Pb8Bi4IBr3 (R-3m)

Pb8Bi4IBr3 was modelled from Sr2BiI (R-3m; itself a constructed crystal) by replacing Sr by Pb, then replacing 75% of the I by Br in an ordered pattern.

Method
Structure relaxed by r2SCAN in the program VASP. Relaxed separately: PBEsol (VASP) and the machine-learned potential PET-MAD-S 1.6.

Computing times, on virtual CPUs of a shared AMD EPYC server
Method | k-points | One run
r2SCAN (VASP) | 4×4×4 | 3.1 min on 12 CPUs
PBEsol (VASP) | 4×4×4 | 2.7 min on 6 CPUs
HSE06 (VASP) | 4×4×4 | 43 min on 16 CPUs
PET-MAD-S 1.6 | n/a | under 1 s on 1 CPU
One run is the wall time to compute the 16-atom cell from scratch, at fixed geometry with those k-points, plus any analysis of its bands, orbitals and charges, which differs between methods. HSE06 (VASP) takes its exact exchange from every second k-point along each axis.

The formation energy's elemental references include the Br2 molecule and the I2 molecule. The density of states is a broadened average over interpolated bands, and can be 20% or more from the value at the Fermi level itself.

Structure
Trigonal, R-3m (No. 166, hexagonal axes), with a = 9.358 Å, c = 22.606 Å
Pb 18h (0.1686, 0.3372, 0.0914), 6c (0, 0, 0.2430)
Br 9e (0, 1/2, 0)
I 3a (0, 0, 0)
Bi 9d (0, 1/2, 1/2), 3b (0, 0, 1/2)

Properties
Property | Method and value
Formation energy (eV/atom) | r2SCAN gives −0.406, PBEsol gives −0.307, PET-MAD-S 1.6 gives −0.388
Volume per atom (Å³) | r2SCAN gives 35.72, PBEsol gives 34.01, PET-MAD-S 1.6 gives 36.42
Bulk modulus (GPa) | PET-MAD-S 1.6 gives 31
Density of states within 0.4 eV of E_F (states/eV per atom) | r2SCAN gives 0.06, PBEsol gives 0.09

It has no band gap in r2SCAN, and the states at the Fermi level are mainly Pb p and Bi p.

Stability
At 0 K, PET-MAD-S 1.6 finds no imaginary vibration at the zone centre. Its r2SCAN energy of mixing from Pb2BiI and Pb2BiBr in the R-3m structure is +4 meV/atom.